Relaxed surfaces of Cs2GeTe3 (C2/m)

Miller indices refer to the conventional cell with roughly a = 15.3 Å, b = 8.0 Å, c = 11.1 Å, beta = 126.4°. A slab's termination, or an adsorbate's site, needn't be the most stable one. Unless it was free, the lattice is the bulk crystal's, which may come from another functional.

A (001) slab (8 Cs, 4 Ge and 12 Te atoms), relaxed in r2SCAN+rVV10:
24
Lattice="7.7967 0 0 -3.8983 7.3452 0 0 0 33.1324" pbc="T T F"
Te 0 4.775 8.143
Cs 3.898 4.761 8.505
Te 3.898 1.364 9.749
Ge 0 6.23 10.192
Cs 0 1.802 10.511
Te -1.939 5.602 11.93
Te 1.939 5.602 11.93
Cs 3.898 2.216 13.461
Ge 0 5.001 13.67
Te 0 2.521 14.169
Cs 3.898 6.319 15.304
Te 0 6.523 15.694
Te 3.898 3.102 17.439
Cs 0 3.305 17.829
Te 3.898 7.104 18.963
Ge 3.898 4.623 19.462
Cs 3.898 0.064 19.671
Te -1.96 4.022 21.202
Te 1.96 4.022 21.202
Cs 0 0.477 22.621
Ge 3.898 3.394 22.941
Te 3.898 0.915 23.383
Cs 0 4.864 24.628
Te 3.898 4.849 24.99
